Relaxed surfaces of NiSbTe (P213)

Miller indices refer to the conventional cell with roughly a = 6.3 Å. A slab's termination, or an adsorbate's site, needn't be the most stable one. Unless it was free, the lattice is the bulk crystal's, which may come from another functional.

A (100) slab (8 Ni, 8 Sb and 8 Te atoms), relaxed in RPBE:
24
Lattice="6.4307 0 0 0 6.4307 0 0 0 25.6211" pbc="T T F"
Te 0.599 2.534 7.136
Sb 3.719 3.819 7.212
Ni 4.778 1.673 8.195
Ni 1.537 4.751 8.199
Sb 2.373 0.784 8.673
Te 5.563 5.649 8.662
Sb 5.81 2.485 10.415
Te 2.577 3.959 10.413
Ni 1.726 1.597 11.184
Ni 4.943 4.833 11.215
Te 4.09 0.766 12.048
Sb 0.873 5.666 12.022
Te 0.875 2.45 13.573
Sb 4.088 3.98 13.599
Ni 4.941 1.619 14.437
Ni 1.727 4.813 14.406
Sb 2.595 0.731 15.206
Te 5.792 5.687 15.208
Sb 5.589 2.431 16.948
Te 2.347 3.997 16.959
Ni 1.562 1.542 17.426
Ni 4.752 4.895 17.422
Sb 0.504 5.827 18.409
Te 3.814 0.681 18.485

A (100) slab with CO added as an adsorbate (1 C, 8 Ni, 1 O, 8 Sb and 8 Te atoms), relaxed in RPBE with the first 16 atoms held:
26
Lattice="6.4307 0 0 0 6.4307 0 0 0 25.6211" pbc="T T F"
Te 0.599 2.534 5.886
Sb 3.719 3.819 5.962
Ni 4.778 1.673 6.945
Ni 1.537 4.751 6.949
Sb 2.373 0.784 7.423
Te 5.563 5.649 7.412
Sb 5.81 2.485 9.165
Te 2.577 3.959 9.163
Ni 1.726 1.597 9.934
Ni 4.943 4.833 9.965
Te 4.09 0.766 10.798
Sb 0.873 5.666 10.772
Te 0.875 2.45 12.323
Sb 4.088 3.98 12.349
Ni 4.941 1.619 13.187
Ni 1.727 4.813 13.156
Sb 2.598 0.742 13.925
Te 5.78 5.649 14.072
Sb 5.707 2.397 15.597
Te 2.423 4.068 15.666
Ni 1.691 1.657 16.149
Ni 4.889 4.87 16.456
Sb 0.803 5.987 17.228
Te 3.908 0.861 17.302
C 4.83 4.264 18.141
O 4.777 3.966 19.258
